Relaxed structures: In0.25Ga0.75As/AlAs on In0.25Ga0.75As(001)

Each layer is strained to the substrate's lattice, and an alloy is one quasirandom cell.

A superlattice of the two layers (Al24As48Ga17In7), relaxed in r2SCAN:
96
Lattice="8.1459 0 0 0 8.1459 0 0 0 33.999" pbc="T T T"
Ga 4.12 0.004 0.714
In 8.103 0.004 0.706
Ga 4.11 4.069 0.712
Ga 8.104 4.069 0.702
As 2.03 4.07 2.012
As 2.133 0.002 2.093
As 6.108 4.062 2.188
As 6.02 0.01 2.27
In 2.048 2.058 3.644
In 2.048 6.087 3.638
Ga 6.091 6.093 3.614
Ga 6.09 2.052 3.659
As 8.053 2.035 5.138
As 4.181 6.096 5.123
As 8.033 6.108 5.099
As 4.159 2.046 5.164
Ga 4.121 4.09 6.513
Ga 8.09 4.09 6.508
Ga 4.123 8.125 6.517
Ga 8.092 8.126 6.512
As 2.044 4.159 7.817
As 2.035 8.054 7.841
As 6.109 0 7.974
As 6.094 4.073 7.952
In 2.058 2.047 9.341
Ga 6.094 2.052 9.347
Ga 2.055 6.091 9.32
Ga 6.098 6.094 9.339
As 8.139 6.023 10.687
As 8.041 2.126 10.781
As 4.091 6.109 10.767
As 4.183 2.032 10.859
Ga 4.123 4.093 12.206
Ga 8.089 4.098 12.201
Ga 4.136 8.122 12.216
In 8.093 8.122 12.222
As 2.032 4.077 13.488
As 2.14 8.143 13.585
As 6.104 4.099 13.7
As 6.017 8.126 13.794
In 2.054 2.065 15.123
Ga 6.086 2.059 15.132
In 2.054 6.083 15.132
Ga 6.085 6.091 15.171
As 8.05 2.041 16.608
As 8.057 6.107 16.626
As 4.165 2.059 16.651
As 4.157 6.09 16.67
Al 4.106 0.005 18.006
Al 8.109 0.005 17.992
Al 4.106 4.07 18.045
Al 8.108 4.07 18.001
As 2.031 0.005 19.353
As 6.111 0.002 19.428
As 2.024 4.07 19.368
As 6.119 4.072 19.445
Al 2.032 2.035 20.765
Al 6.113 2.034 20.813
Al 2.032 6.113 20.759
Al 6.112 6.113 20.81
As 0.012 2.035 22.179
As 4.06 2.036 22.173
As 0.012 6.112 22.175
As 4.059 6.111 22.169
Al 0.006 0 23.562
Al 4.066 0 23.56
Al 0.006 4.074 23.562
Al 4.066 4.074 23.561
As 6.111 0 24.941
As 6.11 4.074 24.946
As 2.035 0 24.95
As 2.036 4.074 24.956
Al 2.034 2.033 26.337
Al 6.113 2.033 26.336
Al 2.034 6.114 26.337
Al 6.113 6.113 26.336
As 0.003 2.034 27.731
As 4.071 2.026 27.715
As 0.003 6.113 27.731
As 4.071 6.12 27.714
Al 0.007 0 29.128
Al 4.068 0 29.121
Al 0.008 4.074 29.117
Al 4.068 4.074 29.077
As 6.108 -0.001 30.503
As 2.061 4.075 30.493
As 6.088 4.074 30.46
As 2.041 8.145 30.535
Al 2.059 2.056 31.906
Al 6.093 2.056 31.861
Al 2.059 6.091 31.912
Al 6.093 6.09 31.864
As 8.126 2.132 33.211
As 8.124 6.015 33.219
As 4.101 2.037 33.302
As 4.103 6.108 33.309
